Relaxed structures from a DFT study of these cases:
- MoCl5 adsorbed on a full inhibitor layer of octylphosphonic acid (bound by OctPO3H2 + NH2* → PC8H18O3* + NH3; 4.3 per nm²) on amorphous Si3N4 with 4.3 NH2 and 4.3 NH per nm²
- the reaction [C8H17O3P]H* + MoCl5 → [C8H17O3P]MoCl4* + HCl at a full inhibitor layer of octylphosphonic acid (bound by OctPO3H2 + NH2* → PC8H18O3* + NH3; 4.3 per nm²) on amorphous Si3N4 with 4.3 NH2 and 4.3 NH per nm²
- the reaction N-H* + MoCl5 → N-MoCl4* + HCl at a full inhibitor layer of octylphosphonic acid (bound by OctPO3H2 + NH2* → PC8H18O3* + NH3; 4.3 per nm²) on amorphous Si3N4 with 4.3 NH2 and 4.3 NH per nm²
- MoCl5 adsorbed on a full inhibitor layer of octylphosphonic acid (bound by OctPO3H2 + NH2* → PC8H18O3* + NH3; 4.3 per nm²), less one molecule per cell, on amorphous Si3N4 with 4.3 NH2 and 4.3 NH per nm²
- the reaction [C8H17O3P]H* + MoCl5 → [C8H17O3P]MoCl4* + HCl at a full inhibitor layer of octylphosphonic acid (bound by OctPO3H2 + NH2* → PC8H18O3* + NH3; 4.3 per nm²), less one molecule per cell, on amorphous Si3N4 with 4.3 NH2 and 4.3 NH per nm²
- the reaction N-H* + MoCl5 → N-MoCl4* + HCl at a full inhibitor layer of octylphosphonic acid (bound by OctPO3H2 + NH2* → PC8H18O3* + NH3; 4.3 per nm²), less one molecule per cell, on amorphous Si3N4 with 4.3 NH2 and 4.3 NH per nm²

They can include metastable forms and reference structures, such as a clean host or a free molecule. Learned potentials proposed many of the starting structures, and made any amorphous part.

A slab (C40H108N41O15P5Si31), relaxed in r2SCAN+rVV10 with the first 39 atoms held:
240
Lattice="10.7284 0 0 0.5929 10.8538 0 0 0 32.5" pbc="T T F"
H 2.188 4.547 6
H 5.754 2.33 6.18
H 10.494 4.261 6.169
H 3.997 7.335 6.398
H 6.981 8.052 6.418
H 3.483 2.948 6.589
H 6.258 10.457 6.727
H 5.228 4.859 6.786
Si 1.007 4.577 6.898
H 1.956 8.568 7.009
H 10.335 1.802 7.179
N 3.734 6.919 7.282
Si 5.192 1.868 7.478
N 3.711 2.662 7.536
N 8.811 6.255 7.483
H 2.967 10.382 7.474
N 5.474 0.144 7.553
H 8.732 0.884 7.606
H 11.187 8.916 7.608
N 0.959 6.191 7.706
Si 7.428 7.49 7.714
N 8.138 0.096 7.828
Si 4.791 5.75 7.882
Si 2.231 7.385 7.867
N 10.335 8.554 8.019
N 1.193 3.546 8.275
Si 10.277 6.88 8.401
N 3.258 10.443 8.433
Si 10.619 2.415 8.501
N 6.178 6.616 8.522
Si 6.697 0.455 8.707
N 6.376 2.136 8.839
Si 2.889 3.427 8.774
Si 9.291 9.658 8.783
Si 8.696 4.95 8.914
N 7.897 8.588 8.904
N 9.094 3.269 8.985
N 3.942 4.813 9.137
N 2.371 7.853 9.543
Si 2.26 0.794 9.618
N 0.54 1.148 9.562
Si 3.486 9.255 9.622
N 9.795 5.965 9.794
Si 7.483 3.039 9.866
N 7.275 4.749 9.891
N 3.077 2.26 10
N 4.98 8.646 10.023
Si 6.636 8.92 10.033
Si 6.418 6.203 10.216
N 7.098 10.531 10.332
N 9.631 10.553 10.307
Si 3.94 5.066 10.832
N 3.39 10.534 10.809
Si 10.498 0.318 10.893
Si 1.977 7.029 11.072
N 7.016 7.601 11.106
N 2.294 5.318 11.229
N 5 6.286 11.209
N 7.751 2.53 11.529
Si 10.016 5.757 11.465
Si 8.409 10.349 11.499
Si 3.657 2.454 11.63
Si 4.714 7.927 11.63
N 0.927 9.714 11.598
N 4.656 3.79 11.674
N 0.391 7.062 11.725
N 10.516 4.14 11.859
N 4.747 1.241 12.141
N 3.02 7.965 12.118
Si 4.385 10.702 12.245
N 10.466 1.386 12.279
Si 9.422 2.793 12.323
Si 10.612 8.571 12.318
N 8.962 8.869 12.33
Si 1.452 4.266 12.352
N 8.731 6.067 12.543
Si 7.912 7.535 12.536
Si 6.426 1.739 12.589
N 2.194 2.712 12.567
H 4.777 4.152 12.636
N 5.235 9.26 12.628
Si 2.187 9.376 12.703
N 7.376 0.367 12.873
Si 1.276 1.401 13.225
H 8.444 5.39 13.243
N 2.906 10.824 13.267
H 5.335 9.108 13.632
O 1.526 5.059 13.818
N 0.891 8.69 13.843
H 7.931 10.762 13.773
O 9.123 3.139 13.879
O 7.092 7.622 13.941
O 6.143 2.468 14.038
O 4.088 5.179 14.008
H 1.108 7.8 14.285
H 0.655 9.386 14.623
O 0.837 1.658 14.789
P 2.821 5.146 14.773
O 7.559 4.615 14.937
O 3.844 1.868 14.979
H 2.932 7.456 15.18
P 5.342 1.799 15.274
P 8.739 3.653 15.323
H 3.15 3.094 15.426
H 10.089 5.629 15.358
O 5.839 0.385 15.45
H 7.219 5.35 15.548
P 6.892 7.905 15.489
O 5.671 8.878 15.537
H 5.922 9.9 15.55
H 8.446 9.742 15.612
H 3.016 0.764 15.691
O 2.672 3.949 15.763
C 2.584 6.608 15.78
O 11.251 10.369 15.869
P 0.878 0.65 16.04
H 0.242 4.231 15.973
C 10.005 4.741 15.994
H 1.526 6.749 16.022
H 9.198 8.2 16.042
O 2.357 0.153 16.159
O 8.497 2.517 16.226
O 6.662 6.624 16.207
C 8.291 8.804 16.151
H 5.389 3.873 16.361
C 5.613 2.852 16.69
H 4.451 6.279 16.796
H 6.666 2.805 16.954
C 3.42 6.536 17.058
H 1.049 2.663 17.189
H 3.802 8.649 17.218
C 9.616 5.114 17.437
C 0.588 1.704 17.452
H 10.241 1.869 17.543
H 8.611 5.553 17.456
H 10.61 7.031 17.55
H 3.676 2.442 17.568
C 7.986 9.091 17.631
H 8.329 0.171 17.747
H 3.042 5.721 17.685
H 6.97 9.495 17.712
C 3.425 7.838 17.847
C 4.724 2.473 17.877
H 9.561 4.194 18.028
H 0.881 5.666 18.027
C 10.595 6.078 18.097
H 2.401 8.113 18.129
H 4.978 1.465 18.231
H 7.981 8.144 18.181
H 9.966 9.703 18.237
C 8.937 10.076 18.296
H 2.257 0.874 18.543
H 4.78 4.492 18.596
C 1.229 1.188 18.742
H 5.303 7.393 18.775
C 4.876 3.483 19.013
H 0.701 0.298 19.1
H 7.038 3.366 19.1
C 4.294 7.694 19.088
H 1.693 3.178 19.393
H 4.84 9.759 19.38
C 10.274 6.354 19.561
H 9.244 6.728 19.649
H 4.048 3.364 19.72
H 3.915 6.863 19.701
H 0.471 8.298 19.653
C 8.529 10.29 19.749
C 1.244 2.268 19.817
C 6.184 3.39 19.788
H 7.501 10.677 19.777
C 4.391 8.939 19.957
H 8.862 1.357 20.05
H 0.218 2.538 20.098
H 10.302 5.41 20.12
H 1.533 6.976 20.099
H 6.48 5.482 20.179
C 0.506 7.349 20.204
H 3.385 9.28 20.236
H 6.21 2.441 20.343
H 8.495 9.318 20.261
C 8.844 0.371 20.533
H 10.465 10.845 20.496
H 3.035 1.541 20.757
C 6.346 4.557 20.755
H 6.206 8.311 20.919
C 2.026 1.858 21.056
H 8.421 4.168 21.177
C 5.212 8.677 21.212
H 5.415 4.689 21.323
H 1.555 0.975 21.502
H 2.563 3.862 21.59
H 5.887 10.682 21.582
C 7.499 4.389 21.732
C 10.946 7.61 21.675
H 4.75 7.854 21.775
H 9.92 7.987 21.787
H 1.151 9.546 21.78
C 8.426 0.516 21.99
H 7.422 0.958 22.041
H 8.027 6.454 21.983
C 2.138 2.979 22.083
C 5.38 9.878 22.129
H 10.979 6.662 22.224
H 2.208 8.22 22.221
C 1.182 8.595 22.326
H 9.508 2.334 22.376
H 1.132 3.27 22.414
H 7.309 3.512 22.364
H 4.393 10.272 22.401
H 8.927 10.371 22.435
C 7.725 5.61 22.614
H 10.376 0.876 22.813
C 9.386 1.344 22.831
H 3.982 2.296 22.963
H 6.775 5.904 23.075
H 7.111 9.046 23.13
C 2.988 2.621 23.3
H 9.708 5.018 23.264
C 6.165 9.529 23.387
H 2.244 0.621 23.6
C 8.767 5.37 23.697
C 0.865 8.832 23.796
H 3.15 3.52 23.907
H 10.576 9.214 23.917
H 5.603 8.833 24.016
H 6.398 10.411 23.986
C 2.379 1.538 24.183
H 1.547 9.555 24.25
C 8.917 1.494 24.272
H 7.931 1.963 24.314
H 8.982 6.279 24.264
H 8.427 4.606 24.401
H 0.937 7.902 24.365
H 1.375 1.851 24.491
H 8.838 0.519 24.76
H 9.602 2.108 24.861
H 4.229 0.915 25.122
C 3.226 1.236 25.411
H 2.786 0.443 26.02
H 3.332 2.122 26.041

A slab (C40Cl4H107MoN41O15P5Si31, net moment 1 μB), relaxed in r2SCAN+rVV10 with the first 39 atoms held:
244
Lattice="10.7284 0 0 0.5929 10.8538 0 0 0 35" pbc="T T F"
H 2.188 4.547 6
H 5.754 2.33 6.18
H 10.494 4.261 6.169
H 3.997 7.335 6.398
H 6.981 8.052 6.418
H 3.483 2.948 6.589
H 6.258 10.457 6.727
H 5.228 4.859 6.786
Si 1.007 4.577 6.898
H 1.956 8.568 7.009
H 10.335 1.802 7.178
N 3.734 6.919 7.282
Si 5.192 1.868 7.478
N 3.711 2.662 7.536
N 8.811 6.255 7.483
H 2.967 10.382 7.474
N 5.474 0.144 7.553
H 8.732 0.884 7.606
H 11.187 8.916 7.608
N 0.959 6.191 7.706
Si 7.428 7.49 7.714
N 8.138 0.096 7.828
Si 4.791 5.75 7.882
Si 2.231 7.385 7.867
N 10.335 8.554 8.019
N 1.193 3.546 8.275
Si 10.277 6.88 8.401
N 3.258 10.443 8.433
Si 10.619 2.415 8.501
N 6.178 6.616 8.522
Si 6.697 0.455 8.707
N 6.376 2.136 8.839
Si 2.889 3.427 8.774
Si 9.291 9.658 8.783
Si 8.696 4.95 8.914
N 7.897 8.588 8.904
N 9.094 3.269 8.985
N 3.942 4.813 9.137
N 2.371 7.853 9.543
N 0.538 1.14 9.546
Si 2.26 0.792 9.612
Si 3.497 9.248 9.612
N 9.786 5.975 9.8
Si 7.489 3.038 9.856
N 7.276 4.748 9.892
N 3.063 2.266 10.002
N 4.996 8.636 9.996
Si 6.65 8.921 10.045
Si 6.43 6.207 10.225
N 7.105 10.533 10.335
N 9.629 10.55 10.312
Si 3.936 5.079 10.835
N 3.404 10.53 10.792
Si 10.512 0.298 10.874
Si 1.981 7.04 11.082
N 7.028 7.604 11.131
N 5.009 6.288 11.223
N 2.305 5.33 11.295
N 7.777 2.517 11.51
Si 10.001 5.765 11.475
N 0.942 9.688 11.543
Si 8.412 10.354 11.516
Si 3.643 2.462 11.627
Si 4.732 7.944 11.61
N 4.648 3.797 11.661
N 0.397 7.056 11.74
N 10.505 4.136 11.835
N 4.76 1.259 12.095
N 3.046 7.991 12.083
Si 4.424 10.713 12.21
N 10.509 1.351 12.268
Si 9.457 2.756 12.283
Si 10.623 8.571 12.317
Si 1.425 4.263 12.392
N 8.966 8.876 12.364
Si 6.431 1.749 12.552
N 2.175 2.712 12.575
H 4.836 4.128 12.612
N 8.727 6.081 12.571
Si 7.896 7.547 12.602
N 5.29 9.286 12.575
Si 2.222 9.407 12.643
N 7.381 0.389 12.886
Si 1.309 1.367 13.239
N 2.955 10.833 13.222
H 8.504 5.41 13.307
H 5.287 9.147 13.586
N 0.95 8.747 13.806
H 7.841 10.756 13.764
O 6.1 2.583 13.933
O 9.295 3.003 13.876
O 1.377 4.964 13.917
O 7.13 7.659 14.06
O 3.876 4.78 14.271
H 1.319 7.913 14.301
H 3.736 3.238 14.546
H 0.655 9.424 14.514
O 7.669 4.517 14.737
O 3.772 2.25 14.759
P 2.635 5.433 14.805
O 2.645 6.949 14.844
O 0.887 1.423 14.863
H 3.905 7.472 14.948
O 4.842 7.991 14.969
P 5.264 1.892 15.139
O 5.494 0.437 15.181
P 8.57 3.342 15.224
H 7.071 5.15 15.322
P 6.242 7.508 15.384
O 8.013 2.129 15.848
H 10.08 5.046 15.888
O 6.311 6.121 15.936
P 1.351 0.553 16.121
O 3.203 10.658 16.064
H 6.894 9.674 16.194
C 9.755 4.096 16.314
Cl 10.163 7.679 16.288
O 0.729 10.345 16.271
H 10.618 3.437 16.356
H 6.126 3.69 16.507
H 2.464 3.83 16.53
C 2.322 4.912 16.491
C 6.803 8.671 16.617
C 5.463 2.844 16.668
H 1.284 5.129 16.741
H 4.472 3.269 16.846
H 7.776 8.315 16.956
H 1.329 2.663 17.189
H 4.292 5.376 17.282
H 3.147 6.692 17.373
C 1.222 1.643 17.544
C 3.244 5.609 17.496
H 4.906 9.186 17.505
H 8.301 5 17.635
H 6.865 1.613 17.697
C 9.109 4.259 17.693
C 5.819 8.657 17.802
Mo 10.758 9.281 17.752
H 0.2 1.581 17.929
C 5.883 2.044 17.89
H 5.191 1.208 18.035
H 8.638 3.308 17.964
H 5.537 7.62 18.021
Cl 8.845 0.113 18.348
H 2.679 0.366 18.547
H 3.111 2.043 18.492
C 2.262 1.37 18.644
H 10.511 5.637 18.561
Cl 2.069 8.938 18.551
H 10.926 3.95 18.787
C 10.087 4.653 18.783
H 6.502 3.824 18.937
C 2.89 5.227 18.928
H 2.913 4.134 19.035
H 6.5 10.35 18.969
C 5.918 2.917 19.139
H 1.858 5.526 19.136
C 6.411 9.265 19.074
H 7.429 8.886 19.204
H 4.903 3.264 19.374
Cl 9.869 8.019 19.475
H 4.842 5.607 19.759
H 3.72 6.948 19.879
C 1.69 1.574 20.039
C 3.795 5.86 19.97
H 7.532 1.916 20.147
H 1.289 2.591 20.125
H 0.835 0.9 20.187
C 9.45 4.672 20.163
H 8.608 5.378 20.167
H 4.552 9.199 20.165
C 5.598 8.9 20.311
C 6.492 2.202 20.352
H 9.021 3.683 20.371
H 5.593 7.809 20.389
H 5.952 1.26 20.503
H 3.596 1.968 20.95
H 3.063 0.306 21.107
C 2.712 1.345 21.142
H 10.861 6.022 21.063
H 0.537 4.33 21.258
C 10.427 5.036 21.27
H 8.214 9.79 21.308
C 3.446 5.455 21.396
H 6.972 3.967 21.493
H 3.476 4.359 21.481
C 6.44 3.019 21.635
H 2.411 5.743 21.611
H 7.789 8.113 21.564
C 6.107 9.456 21.639
H 5.956 10.539 21.689
H 5.399 3.288 21.851
C 7.573 9.133 21.909
H 5.405 5.813 22.223
C 4.361 6.071 22.445
H 4.298 7.164 22.376
H 5.496 9.034 22.446
C 2.168 1.658 22.529
H 1.812 2.697 22.547
H 8.069 2.008 22.617
H 1.288 1.033 22.726
C 9.8 5.042 22.655
H 8.963 5.754 22.675
C 7.024 2.277 22.829
H 9.365 4.056 22.857
H 6.492 1.326 22.952
H 9.829 8.159 23.144
H 10.008 9.91 23.079
H 4.073 2.08 23.429
C 7.969 9.244 23.375
H 0.531 6.352 23.534
H 3.541 0.425 23.641
C 3.189 1.464 23.641
C 9.471 9.098 23.576
H 0.87 4.65 23.758
C 10.788 5.388 23.76
H 7.634 10.206 23.778
H 4.051 4.548 23.93
C 4.027 5.644 23.868
H 7.435 8.474 23.946
H 7.466 4.019 24.01
C 6.954 3.059 24.133
H 2.998 5.935 24.1
H 5.909 3.303 24.347
H 9.747 9.108 24.633
H 6.009 5.949 24.693
C 4.976 6.242 24.897
H 4.934 7.335 24.875
C 2.647 1.818 25.02
H 2.28 2.851 25.006
H 8.606 2.058 25.117
C 10.142 5.441 25.137
H 1.775 1.189 25.234
H 9.345 6.19 25.164
C 7.556 2.298 25.306
H 9.697 4.477 25.398
H 7.029 1.355 25.471
H 10.865 5.696 25.914
H 4.732 5.92 25.911
H 4.536 2.323 25.957
C 3.684 1.658 26.122
H 4.069 0.635 26.153
H 7.506 2.874 26.231
H 3.269 1.888 27.105

A slab (C32Cl5H92MoN42O12P4Si31, net moment 1 μB), relaxed in r2SCAN+rVV10 with the first 39 atoms held:
219
Lattice="10.7284 0 0 0.5929 10.8538 0 0 0 35" pbc="T T F"
H 2.188 4.547 6
H 5.754 2.33 6.18
H 10.494 4.261 6.169
H 3.997 7.335 6.398
H 6.981 8.052 6.418
H 3.483 2.948 6.589
H 6.258 10.457 6.727
H 5.228 4.859 6.786
Si 1.007 4.577 6.898
H 1.956 8.568 7.009
H 10.335 1.802 7.178
N 3.734 6.919 7.282
Si 5.192 1.868 7.478
N 3.711 2.662 7.536
N 8.811 6.255 7.483
H 2.967 10.382 7.474
N 5.474 0.144 7.553
H 8.732 0.884 7.606
H 11.187 8.916 7.608
N 0.959 6.191 7.706
Si 7.428 7.49 7.714
N 8.138 0.096 7.828
Si 4.791 5.75 7.882
Si 2.231 7.385 7.867
N 10.335 8.554 8.019
N 1.193 3.546 8.275
Si 10.277 6.88 8.401
N 3.258 10.443 8.433
Si 10.619 2.415 8.501
N 6.178 6.616 8.522
Si 6.697 0.455 8.707
N 6.376 2.136 8.839
Si 2.889 3.427 8.774
Si 9.291 9.658 8.783
Si 8.696 4.95 8.914
N 7.897 8.588 8.904
N 9.094 3.269 8.985
N 3.942 4.813 9.137
N 2.371 7.853 9.543
Si 2.256 0.793 9.617
N 0.537 1.144 9.558
Si 3.487 9.253 9.623
Si 7.486 3.037 9.848
N 9.799 5.964 9.794
N 7.274 4.747 9.887
N 3.077 2.258 9.996
N 4.981 8.645 10.023
Si 6.639 8.917 10.039
Si 6.421 6.203 10.218
N 7.099 10.531 10.334
N 9.634 10.537 10.309
Si 3.941 5.071 10.835
N 3.383 10.535 10.812
Si 10.496 0.316 10.892
Si 1.981 7.036 11.08
N 7.026 7.596 11.109
N 5.002 6.289 11.212
N 2.302 5.325 11.259
N 7.749 2.494 11.483
Si 10.024 5.757 11.466
Si 8.411 10.337 11.504
Si 3.657 2.459 11.623
Si 4.718 7.932 11.635
N 0.93 9.718 11.608
N 4.661 3.791 11.664
N 0.396 7.065 11.73
N 10.527 4.136 11.858
N 3.024 7.975 12.123
N 4.737 1.245 12.151
Si 4.381 10.702 12.243
N 10.467 1.389 12.271
Si 9.399 2.804 12.33
Si 10.612 8.572 12.324
N 8.962 8.861 12.34
Si 1.452 4.265 12.371
Si 6.426 1.734 12.519
N 8.737 6.055 12.546
N 2.209 2.712 12.566
H 4.79 4.138 12.627
Si 7.912 7.519 12.552
N 5.24 9.27 12.617
Si 2.189 9.382 12.714
N 7.361 0.363 12.867
Si 1.273 1.409 13.201
H 8.565 5.326 13.241
N 2.91 10.833 13.285
H 5.396 9.154 13.621
H 7.934 10.79 13.783
O 6.204 2.575 13.917
N 8.966 3.308 13.901
O 1.465 4.996 13.875
O 7.077 7.618 13.941
N 0.89 8.7 13.852
O 4.014 5.157 14.055
H 1.098 7.816 14.308
H 8.185 2.885 14.379
H 9.737 3.475 14.536
H 0.663 9.406 14.616
O 0.846 1.736 14.756
P 2.757 5.114 14.837
H 2.798 7.427 15.228
O 4.1 1.98 15.263
P 5.62 1.997 15.319
O 5.816 9.141 15.434
P 6.856 7.95 15.485
H 6.19 10.091 15.531
O 6.232 0.645 15.578
H 3.265 3.151 15.601
H 8.657 9.569 15.668
O 2.644 3.933 15.849
C 2.468 6.576 15.834
H 3.076 0.959 15.896
O 0.584 10.449 15.863
P 0.867 0.785 16.042
H 5.863 4.241 15.966
H 1.4 6.687 16.058
H 9.161 7.931 16.128
O 6.385 6.763 16.207
C 8.347 8.661 16.194
O 2.352 0.393 16.311
H 7.298 3.301 16.324
C 6.206 3.294 16.401
H 4.316 6.263 16.886
H 0.812 2.849 17.148
C 3.293 6.561 17.125
H 3.759 8.662 17.105
H 9.998 1.994 17.312
C 0.357 1.876 17.364
H 8.024 5.093 17.65
C 7.992 8.961 17.658
H 7.093 9.588 17.681
H 2.879 5.811 17.808
C 3.331 7.928 17.796
H 4.695 3.108 17.931
C 5.786 3.188 17.865
H 2.308 8.27 18.009
H 7.715 8.017 18.137
H 9.308 10.624 18.062
H 6.199 2.27 18.303
H 5.753 5.298 18.294
H 9.99 9.064 18.486
C 9.061 9.648 18.494
C 7.763 4.639 18.613
H 1.877 1.177 18.72
C 0.804 1.39 18.747
H 8.297 3.679 18.667
C 6.256 4.401 18.666
H 9.787 6.702 18.767
H 5.179 7.627 18.844
H 0.305 0.447 18.995
C 4.144 7.9 19.084
H 10.316 5.115 19.288
H 4.641 9.992 19.278
H 0.983 3.383 19.511
C 9.708 5.977 19.588
H 5.94 4.271 19.705
C 8.26 5.533 19.743
H 3.763 7.102 19.735
C 0.528 2.433 19.821
H 7.606 6.411 19.833
H 10.177 2.623 19.891
H 1.151 7.723 19.925
C 4.126 9.213 19.856
C 8.542 9.795 19.919
H 7.634 10.413 19.908
H 3.089 9.556 19.969
H 8.216 8.807 20.271
H 1.638 6.106 20.425
H 9.153 0.562 20.669
H 8.163 4.991 20.691
C 1.028 6.969 20.707
C 10.296 6.572 20.862
H 10.475 9.833 20.879
C 9.52 10.374 20.928
H 2.154 1.9 21.117
H 5.79 8.726 21.137
C 1.071 2.057 21.192
H 9.704 7.442 21.168
C 4.755 9.081 21.237
H 0.643 1.101 21.513
H 4.767 0.268 21.563
H 1.442 7.379 21.632
Cl 6.977 2.525 21.658
H 10.197 5.839 21.672
H 4.219 8.298 21.79
Cl 4.172 4.027 21.907
H 1.247 4.071 21.913
C 4.74 10.364 22.058
H 3.722 10.769 22.071
C 0.791 3.127 22.237
H 10.438 3.316 22.287
C 8.967 10.311 22.346
H 7.954 10.734 22.349
H 8.85 9.26 22.644
Cl 6.355 6.19 22.879
H 9.356 1.227 23.049
Mo 6.13 3.989 23.132
C 9.218 0.191 23.378
H 10.812 10.599 23.414
H 6.226 9.727 23.511
C 5.217 10.147 23.488
H 2.344 2.45 23.569
C 1.296 2.779 23.63
H 0.731 1.923 24.019
H 4.559 9.45 24.013
H 4.641 0.225 24.057
Cl 8.129 3.888 24.287
H 1.906 4.723 24.305
H 10.927 4.395 24.521
C 1.194 3.945 24.606
H 7.604 0.651 24.746
C 8.591 0.18 24.764
Cl 5.061 3.086 24.862
H 9.055 10.012 25.131
H 9.202 0.723 25.488
C 1.442 3.534 26.049
H 2.421 3.06 26.162
H 0.691 2.813 26.381
H 1.407 4.388 26.728

A slab (C32Cl5H92MoN42O12P4Si31, net moment 1 μB), relaxed in r2SCAN+rVV10 with the first 39 atoms held:
219
Lattice="10.7284 0 0 0.5929 10.8538 0 0 0 35" pbc="T T F"
H 2.188 4.547 6
H 5.754 2.33 6.18
H 10.494 4.261 6.169
H 3.997 7.335 6.398
H 6.981 8.052 6.418
H 3.483 2.948 6.589
H 6.258 10.457 6.727
H 5.228 4.859 6.786
Si 1.007 4.577 6.898
H 1.956 8.568 7.009
H 10.335 1.802 7.178
N 3.734 6.919 7.282
Si 5.192 1.868 7.478
N 3.711 2.662 7.536
N 8.811 6.255 7.483
H 2.967 10.382 7.474
N 5.474 0.144 7.553
H 8.732 0.884 7.606
H 11.187 8.916 7.608
N 0.959 6.191 7.706
Si 7.428 7.49 7.714
N 8.138 0.096 7.828
Si 4.791 5.75 7.882
Si 2.231 7.385 7.867
N 10.335 8.554 8.019
N 1.193 3.546 8.275
Si 10.277 6.88 8.401
N 3.258 10.443 8.433
Si 10.619 2.415 8.501
N 6.178 6.616 8.522
Si 6.697 0.455 8.707
N 6.376 2.136 8.839
Si 2.889 3.427 8.774
Si 9.291 9.658 8.783
Si 8.696 4.95 8.914
N 7.897 8.588 8.904
N 9.094 3.269 8.985
N 3.942 4.813 9.137
N 2.371 7.853 9.543
Si 2.257 0.792 9.617
N 0.538 1.146 9.56
Si 3.489 9.253 9.621
N 9.799 5.963 9.794
Si 7.483 3.038 9.854
N 7.275 4.748 9.888
N 3.078 2.258 9.997
N 4.982 8.644 10.023
Si 6.64 8.916 10.038
Si 6.421 6.203 10.218
N 7.097 10.53 10.333
N 9.631 10.547 10.309
Si 3.941 5.07 10.833
N 3.39 10.534 10.809
Si 10.493 0.322 10.893
Si 1.979 7.035 11.077
N 7.025 7.596 11.11
N 2.3 5.325 11.248
N 5.001 6.289 11.211
N 7.74 2.506 11.499
Si 10.021 5.759 11.466
Si 8.408 10.346 11.502
Si 3.657 2.459 11.624
Si 4.716 7.931 11.633
N 0.926 9.72 11.603
N 4.662 3.79 11.664
N 0.394 7.068 11.726
N 10.523 4.139 11.866
N 3.022 7.974 12.121
N 4.742 1.248 12.151
Si 4.385 10.703 12.243
N 10.462 1.394 12.274
Si 9.393 2.808 12.343
Si 10.609 8.574 12.319
N 8.958 8.866 12.337
Si 1.45 4.269 12.362
Si 6.425 1.743 12.541
N 8.737 6.058 12.547
N 2.203 2.717 12.564
H 4.778 4.145 12.628
Si 7.911 7.521 12.554
N 5.239 9.267 12.624
Si 2.187 9.383 12.705
N 7.37 0.374 12.872
Si 1.272 1.41 13.199
H 8.569 5.334 13.247
N 2.906 10.835 13.269
H 5.357 9.121 13.629
N 0.891 8.698 13.848
H 7.875 10.754 13.761
N 8.958 3.313 13.914
O 1.486 5.026 13.857
O 7.089 7.619 13.949
O 6.193 2.548 13.979
O 4.044 5.146 14.012
H 1.104 7.812 14.298
H 8.161 2.921 14.394
H 9.723 3.49 14.552
H 0.65 9.396 14.612
O 0.845 1.708 14.764
P 2.79 5.127 14.799
O 3.953 1.911 15.048
H 2.936 7.435 15.202
P 5.459 1.877 15.262
O 6.015 0.491 15.456
H 3.187 3.118 15.487
P 6.854 7.886 15.505
O 5.694 8.962 15.479
H 6.007 9.936 15.518
H 8.53 9.629 15.589
H 3.055 0.827 15.72
O 2.662 3.941 15.807
C 2.565 6.596 15.801
O 11.261 10.443 15.875
P 0.892 0.721 16.025
H 1.505 6.755 16.025
O 2.369 0.233 16.169
O 6.519 6.646 16.214
H 9.139 8.08 16.183
C 8.275 8.752 16.19
H 5.587 3.993 16.336
C 5.842 2.969 16.632
H 6.92 2.942 16.823
H 4.4 6.194 16.853
H 1.034 2.768 17.139
C 3.382 6.513 17.094
H 3.953 8.582 17.186
C 0.582 1.809 17.413
H 10.232 1.965 17.514
H 3.982 2.456 17.598
H 0.518 5.068 17.644
H 9.052 6.3 17.626
C 7.915 9.175 17.624
H 6.98 9.745 17.596
H 8.557 0.076 17.708
H 2.944 5.747 17.742
C 3.464 7.844 17.828
C 5.042 2.51 17.864
H 6.958 5.047 18.037
H 2.457 8.238 18.027
H 5.349 1.487 18.118
H 0.748 6.76 18.096
H 7.712 8.279 18.219
H 9.108 3.882 18.328
C 8.964 10.035 18.315
C 11.009 5.822 18.401
H 9.922 9.502 18.361
H 2.207 0.895 18.488
C 9.508 5.977 18.569
C 1.212 1.293 18.71
H 4.754 4.377 18.912
H 5.21 7.241 18.907
C 8.827 4.694 19.014
C 7.313 4.808 19.043
H 0.629 0.453 19.101
C 5.187 3.388 19.106
C 4.237 7.698 19.13
H 7.205 2.664 19.259
H 1.902 3.225 19.33
H 0.752 5.504 19.336
H 9.295 6.767 19.3
H 5.041 9.69 19.253
H 6.915 0.053 19.623
C 6.635 3.548 19.575
H 7.021 5.663 19.666
C 8.499 10.441 19.71
H 9.027 1.421 19.795
C 1.358 2.378 19.77
H 3.713 6.987 19.787
H 4.58 2.935 19.896
C 4.457 9.003 19.88
H 9.206 4.398 20.001
H 0.376 2.765 20.068
H 3.494 9.503 20.052
H 8.348 9.542 20.325
C 8.832 0.552 20.437
Cl 0.872 8.415 20.497
H 9.808 0.083 20.608
H 3.068 1.434 20.639
H 6.685 3.552 20.669
C 2.122 1.872 20.983
H 6.134 8.32 21.046
C 5.16 8.799 21.215
H 1.568 1.045 21.448
H 5.958 10.785 21.414
H 2.885 3.804 21.549
H 7.294 1.495 21.608
C 8.276 1.033 21.771
H 9.392 2.868 21.802
H 4.579 8.092 21.823
C 2.419 2.935 22.034
C 5.349 10.087 22.001
H 4.373 10.566 22.128
Cl 10.261 5.943 22.183
H 8.098 0.172 22.426
C 9.19 2.026 22.476
H 1.481 3.3 22.471
Mo 0.709 7.881 22.631
H 10.159 1.55 22.669
H 4.276 2.065 22.675
C 3.339 2.414 23.131
H 6.951 9.367 23.27
Cl 1.871 9.747 23.339
C 5.983 9.866 23.365
H 2.885 1.528 23.593
H 7.657 3.068 23.596
Cl 2.311 6.618 23.554
C 8.603 2.55 23.778
H 4.145 4.303 23.757
Cl 9.697 8.584 23.859
H 6.141 10.808 23.895
H 5.346 9.233 23.99
C 3.667 3.429 24.216
H 9.276 3.254 24.27
H 8.403 1.732 24.476
H 2.737 3.79 24.668
H 5.521 2.512 24.865
C 4.576 2.855 25.294
H 4.107 1.998 25.782
H 4.809 3.593 26.064
